Relaxed structures: I41/amd YSi2(103) on P-3m1 SiTe2(01-11)

4 cells of YSi2(103) on 5 of SiTe2(01-11), with [010] along [1-213]; the film is strained by −0.1% and −4.0% in the plane and +2.6% along its normal. The learned potential PET-MAD placed the film on the substrate, for up to three pairs of terminations. DFT then relaxed up to 6 Å on each side of the interface, with the rest of the substrate held and the rest of the film rigid, and the same atoms of each slab alone.

The interface (84 Si, 40 Te and 32 Y atoms), relaxed in r2SCAN+rVV10:
156
Lattice="-1.8929 7.5335 0 -17.0365 -7.5335 0 0 0 38.4" pbc="T T F"
Te -17.698 -1.386 7.418
Te -13.912 -1.386 7.418
Te -10.126 -1.386 7.418
Te -6.34 -1.386 7.418
Te -4.447 6.148 7.418
Te -16.48 -5.072 8.359
Te -12.694 -5.072 8.359
Te -10.801 2.462 8.359
Te -7.015 2.462 8.359
Te -3.229 2.462 8.359
Si -15.8 -2.655 8.508
Si -12.014 -2.655 8.508
Si -8.229 -2.655 8.508
Si -6.336 4.878 8.508
Si -2.55 4.878 8.508
Te -15.207 -2.604 10.975
Te -11.421 -2.604 10.975
Te -7.635 -2.604 10.975
Te -5.742 4.929 10.975
Te -1.956 4.929 10.975
Si -16.913 -4.706 11.098
Si -13.127 -4.706 11.098
Si -11.234 2.827 11.098
Si -7.448 2.827 11.098
Si -3.662 2.827 11.098
Te -15.074 -6.576 11.339
Te -13.181 0.957 11.339
Te -9.395 0.957 11.339
Te -5.609 0.957 11.339
Te -1.823 0.957 11.339
Te -17.014 -4.114 13.719
Te -13.16 -4.205 13.755
Te -11.289 3.291 13.82
Te -3.805 3.345 13.794
Si -15.083 -6.054 13.92
Si -9.432 1.332 13.932
Si -1.791 1.508 13.87
Te -7.56 3.259 13.894
Si -13.126 1.372 13.981
Si -5.637 1.402 13.968
Te -3.676 -0.5 14.413
Te -15.108 -0.52 14.452
Te -11.344 -0.589 14.597
Te -7.491 -0.598 14.605
Te -1.904 7.172 14.698
Te -15.081 -5.253 16.628
Si -3.384 0.579 16.67
Si -15.196 0.458 16.797
Te -5.432 2.04 16.948
Te -1.763 2.492 16.941
Te -13.179 1.909 16.954
Si -8.062 -0.264 17.062
Si -16.987 -6.913 17.168
Si -11.661 -0.311 17.367
Te -9.806 1.606 17.359
Te -13.388 -2.464 17.589
Te -9.474 -2.244 17.722
Te -17.395 -2.09 17.845
Te -4.227 6.124 17.841
Te -7.629 4.453 18.509
Si -15.274 -0.973 18.645
Si -6.339 0.258 18.58
Si -15.247 -5.345 19.444
Si -7.442 2.166 19.601
Si -12.284 -0.66 19.856
Si -11.342 -4.52 19.983
Y -18.782 -0.199 20.002
Si -3.844 2.967 20.142
Y -17.794 -3.952 20.226
Y -9.336 -0.074 20.176
Y -10.201 3.677 20.183
Si -3.008 -0.853 20.26
Y -13.937 -3.06 20.81
Si -11.004 -2.4 20.983
Y -14.901 0.738 21.005
Si -2.385 1.302 20.982
Si -11.898 1.363 21.015
Si -3.34 5.026 21.095
Y -5.38 0.702 21.265
Y -6.329 4.392 21.277
Si -16.588 -1.629 21.519
Si -7.15 -1.607 21.62
Si -15.619 -5.445 21.739
Si -8.042 2.107 21.8
Si -9.27 -2.086 22.501
Si -0.703 1.601 22.593
Si -10.218 1.691 22.578
Si -1.618 5.441 22.564
Si -13.903 -5.041 23.244
Si -14.88 -1.317 23.154
Si -5.49 -1.344 23.323
Y -10.897 -4.408 23.39
Y -11.812 -0.662 23.408
Si -6.357 2.441 23.429
Y -3.328 3.08 23.415
Y -2.349 -0.688 23.481
Y -16.491 -3.626 24.106
Si -13.478 -2.939 24.135
Y -17.428 0.115 24.105
Y -8.013 0.107 24.103
Si -14.43 0.767 24.126
Y -8.96 3.904 24.115
Si -4.947 0.736 24.201
Si -5.919 4.573 24.21
Si -9.607 -2.231 24.903
Si -10.553 1.536 24.903
Si -1.089 1.536 24.903
Si -2.035 5.303 24.903
Si -11.748 -2.619 25.711
Si -12.694 1.148 25.711
Si -3.229 1.148 25.711
Si -4.176 4.915 25.711
Si -16.396 -5.633 26.416
Y -13.398 -4.994 26.414
Si -17.343 -1.867 26.416
Si -7.878 -1.867 26.416
Y -14.344 -1.227 26.414
Y -4.879 -1.227 26.414
Si -8.825 1.9 26.416
Y -5.826 2.54 26.414
Y -9.502 -4.169 27.232
Si -15.974 -3.54 27.239
Y -10.448 -0.402 27.232
Y -0.984 -0.403 27.232
Si -16.921 0.227 27.239
Si -7.456 0.227 27.239
Y -1.93 3.364 27.232
Si -8.403 3.994 27.239
Si -12.115 -2.76 27.985
Si -13.061 1.007 27.985
Si -3.597 1.007 27.985
Si -4.543 4.774 27.985
Si -14.282 -3.223 28.792
Si -15.229 0.544 28.792
Si -5.764 0.544 28.792
Si -6.71 4.311 28.792
Y -15.936 -5.565 29.553
Si -10.441 -2.397 29.591
Y -16.882 -1.798 29.553
Y -7.418 -1.798 29.553
Si -11.387 1.37 29.591
Si -1.923 1.37 29.591
Y -8.364 1.968 29.553
Si -2.869 5.136 29.591
Y -12.145 -4.747 30.21
Y -13.092 -0.98 30.21
Y -3.627 -0.98 30.21
Y -4.573 2.787 30.21
Si -10.049 -0.307 30.547
Si -10.996 3.459 30.547
Si -1.531 3.459 30.547
Si -2.478 7.226 30.547
Si -14.634 -3.319 31.054
Si -15.581 0.448 31.054
Si -6.116 0.448 31.054
Si -7.063 4.215 31.054

The strained slab of I41/amd YSi2(103) alone (64 Si and 32 Y atoms), relaxed in r2SCAN+rVV10:
96
Lattice="-1.8929 7.5335 0 -17.0365 -7.5335 0 0 0 25.6" pbc="T T F"
Si -15.303 -5.258 7.084
Si -16.249 -1.491 7.084
Si -6.784 -1.491 7.084
Si -7.731 2.276 7.084
Si -11.4 -4.522 7.53
Si -12.347 -0.755 7.53
Si -2.882 -0.755 7.53
Si -3.829 3.012 7.53
Y -17.801 -3.832 7.932
Y -18.747 -0.066 7.932
Y -9.283 -0.066 7.932
Y -10.229 3.701 7.932
Si -10.973 -2.425 8.439
Si -11.919 1.342 8.439
Si -2.454 1.342 8.439
Si -3.401 5.109 8.439
Y -14.022 -3.018 8.57
Y -14.969 0.749 8.57
Y -5.504 0.749 8.57
Y -6.45 4.515 8.57
Si -15.698 -5.358 9.327
Si -16.644 -1.591 9.327
Si -7.179 -1.591 9.327
Si -8.126 2.176 9.327
Si -9.351 -2.069 10.104
Si -10.297 1.698 10.104
Si -0.833 1.698 10.104
Si -1.779 5.464 10.104
Si -13.971 -5.039 10.842
Si -14.917 -1.273 10.842
Si -5.453 -1.273 10.842
Si -6.399 2.494 10.842
Y -10.97 -4.407 10.864
Y -11.917 -0.64 10.864
Y -2.452 -0.64 10.864
Y -3.399 3.127 10.864
Y -16.547 -3.598 11.684
Si -13.517 -2.94 11.686
Y -17.494 0.169 11.684
Y -8.029 0.169 11.684
Si -14.463 0.827 11.686
Si -4.998 0.827 11.686
Y -8.976 3.936 11.684
Si -5.945 4.593 11.686
Si -9.655 -2.198 12.409
Si -10.601 1.569 12.409
Si -1.137 1.569 12.409
Si -2.083 5.335 12.409
Si -11.796 -2.586 13.217
Si -12.742 1.181 13.217
Si -3.277 1.181 13.217
Si -4.224 4.947 13.217
Si -16.445 -5.601 13.921
Y -13.446 -4.961 13.919
Si -17.391 -1.834 13.921
Si -7.926 -1.834 13.921
Y -14.392 -1.195 13.919
Y -4.927 -1.195 13.919
Si -8.873 1.932 13.921
Y -5.874 2.572 13.919
Y -9.55 -4.137 14.737
Si -16.022 -3.508 14.745
Y -10.496 -0.37 14.737
Y -1.032 -0.37 14.737
Si -16.969 0.259 14.745
Si -7.504 0.259 14.745
Y -1.978 3.397 14.737
Si -8.451 4.026 14.745
Si -12.163 -2.728 15.49
Si -13.109 1.039 15.49
Si -3.645 1.039 15.49
Si -4.591 4.806 15.49
Si -14.33 -3.191 16.297
Si -15.277 0.576 16.297
Si -5.812 0.576 16.297
Si -6.758 4.343 16.297
Y -15.984 -5.533 17.059
Si -10.489 -2.365 17.097
Y -16.93 -1.766 17.059
Y -7.465 -1.766 17.059
Si -11.435 1.402 17.097
Si -1.971 1.402 17.097
Y -8.412 2.001 17.059
Si -2.917 5.169 17.097
Y -12.193 -4.714 17.716
Y -13.14 -0.948 17.716
Y -3.675 -0.948 17.716
Y -4.621 2.819 17.716
Si -9.151 -4.042 18.053
Si -10.097 -0.275 18.053
Si -0.633 -0.275 18.053
Si -1.579 3.492 18.053
Si -14.683 -3.286 18.56
Si -15.629 0.48 18.56
Si -6.164 0.48 18.56
Si -7.111 4.247 18.56
